Relaxed surfaces of MgPtIn (F-43m)

Miller indices refer to the conventional cell with roughly a = 6.4 Å. A slab's termination, or an adsorbate's site, needn't be the most stable one. Unless it was free, the lattice is the bulk crystal's, which may come from another functional.

A (111) slab with CO added as an adsorbate (1 C, 6 In, 6 Mg, 1 O and 6 Pt atoms), relaxed in RPBE with the first 9 atoms held:
20
Lattice="0 7.8903 0 -6.8332 3.9452 0 0 0 19.9193" pbc="T T F"
In -4.555 2.63 5.972
In 0 2.63 5.972
In -2.278 6.575 5.972
Pt -2.278 1.315 6.85
Pt -4.555 5.26 6.85
Pt 0 5.26 6.85
Mg 0 0 7.78
Mg -2.278 3.945 7.78
Mg -4.555 7.89 7.78
In -2.203 1.272 9.604
In -4.63 5.217 9.604
In 0 5.347 9.605
Pt -2.278 3.945 10.421
Pt -4.555 7.89 10.421
Pt 0 0 10.937
Mg -4.481 2.587 11.157
Mg 0 2.716 11.157
Mg -2.352 6.533 11.157
C 0 7.889 12.836
O 0 7.889 14.008

A (111) slab with CO added as an adsorbate (1 C, 6 In, 6 Mg, 1 O and 6 Pt atoms), relaxed in RPBE with the first 9 atoms held:
20
Lattice="0 7.8903 0 -6.8332 3.9452 0 0 0 19.9193" pbc="T T F"
Mg -4.555 2.63 6.094
Mg 0 2.63 6.094
Mg -2.278 6.575 6.094
Pt 0 0 6.85
Pt -2.278 3.945 6.85
Pt -4.555 7.89 6.85
In -2.278 1.315 7.78
In -4.555 5.26 7.78
In 0 5.26 7.78
Mg -0.06 0.036 9.559
Mg -2.277 3.876 9.559
Mg -4.493 7.927 9.559
Pt -4.553 5.261 10.472
Pt -6.832 9.208 10.472
Pt -2.276 1.317 10.764
In -6.709 6.648 11.25
In -4.676 2.702 11.256
In -2.277 6.436 11.257
C -2.271 1.322 12.688
O -2.267 1.327 13.856

A (111) slab (6 In, 6 Mg and 6 Pt atoms), relaxed in RPBE with the first 9 atoms held:
18
Lattice="0 7.8903 0 -6.8332 3.9452 0 0 0 19.9193" pbc="T T F"
In -4.555 2.63 5.972
In 0 2.63 5.972
In -2.278 6.575 5.972
Pt -2.278 1.315 6.85
Pt -4.555 5.26 6.85
Pt 0 5.26 6.85
Mg 0 0 7.78
Mg -2.278 3.945 7.78
Mg -4.555 7.89 7.78
In -2.276 1.314 9.613
In -4.557 5.259 9.613
In 0 5.263 9.613
Pt 0 0 10.483
Pt -2.278 3.945 10.485
Pt -4.555 7.89 10.485
Mg -4.555 2.63 11.215
Mg 0 2.631 11.214
Mg -2.278 6.575 11.215
